Relaxed crystal structures

SiAs4Te7 (P-3m1), relaxed in rev-vdW-DF2:
{"group": "P-3m1", "cell": {"a": 4.091, "c": 22.675}, "sites": [["Si", "1a", 0, 0, 0], ["As", "2d", "1/3", "2/3", 0.1562], ["As", "2d", "1/3", "2/3", 0.4187], ["Te", "1b", 0, 0, 0.5], ["Te", "2c", 0, 0, 0.2266], ["Te", "2d", "1/3", "2/3", 0.6523], ["Te", "2d", "1/3", "2/3", 0.9273]]}

BiSbTe3 (R3m), relaxed in rev-vdW-DF2:
{"group": "R3m", "cell": {"a": 4.369, "c": 30.692}, "sites": [["Bi", "3a", 0, 0, 0], ["Sb", "3a", 0, 0, 0.2019], ["Te", "3a", 0, 0, 0.391], ["Te", "3a", 0, 0, 0.5994], ["Te", "3a", 0, 0, 0.8138]]}

Pt3Se4 (R-3m), relaxed in rev-vdW-DF2:
{"group": "R-3m", "cell": {"a": 3.772, "c": 34.261}, "sites": [["Pt", "3a", 0, 0, 0], ["Pt", "6c", 0, 0, 0.1435], ["Se", "6c", 0, 0, 0.2954], ["Se", "6c", 0, 0, 0.4433]]}

PtSe (R-3m), relaxed in rev-vdW-DF2:
{"group": "R-3m", "cell": {"a": 3.77, "c": 19.365}, "sites": [["Pt", "6c", 0, 0, 0.1255], ["Se", "6c", 0, 0, 0.3995]]}

AlGeSe (R-3m), relaxed in rev-vdW-DF2:
{"group": "R-3m", "cell": {"a": 3.888, "c": 33.817}, "sites": [["Al", "6c", 0, 0, 0.2528], ["Ge", "6c", 0, 0, 0.1801], ["Se", "6c", 0, 0, 0.3815]]}

InSiTe3 (P-31m), relaxed in rev-vdW-DF2:
{"group": "P-31m", "cell": {"a": 7.114, "c": 7.116}, "sites": [["In", "2c", "1/3", "2/3", 0], ["Si", "2e", 0, 0, 0.1635], ["Te", "6k", 0.3397, 0, 0.2702]]}

InSiTe3 (R-3), relaxed in rev-vdW-DF2:
{"group": "R-3", "cell": {"a": 7.114, "c": 21.376}, "sites": [["In", "6c", 0, 0, 0.3329], ["Si", "6c", 0, 0, 0.0545], ["Te", "18f", 0.34, -0.0005, 0.0898]]}
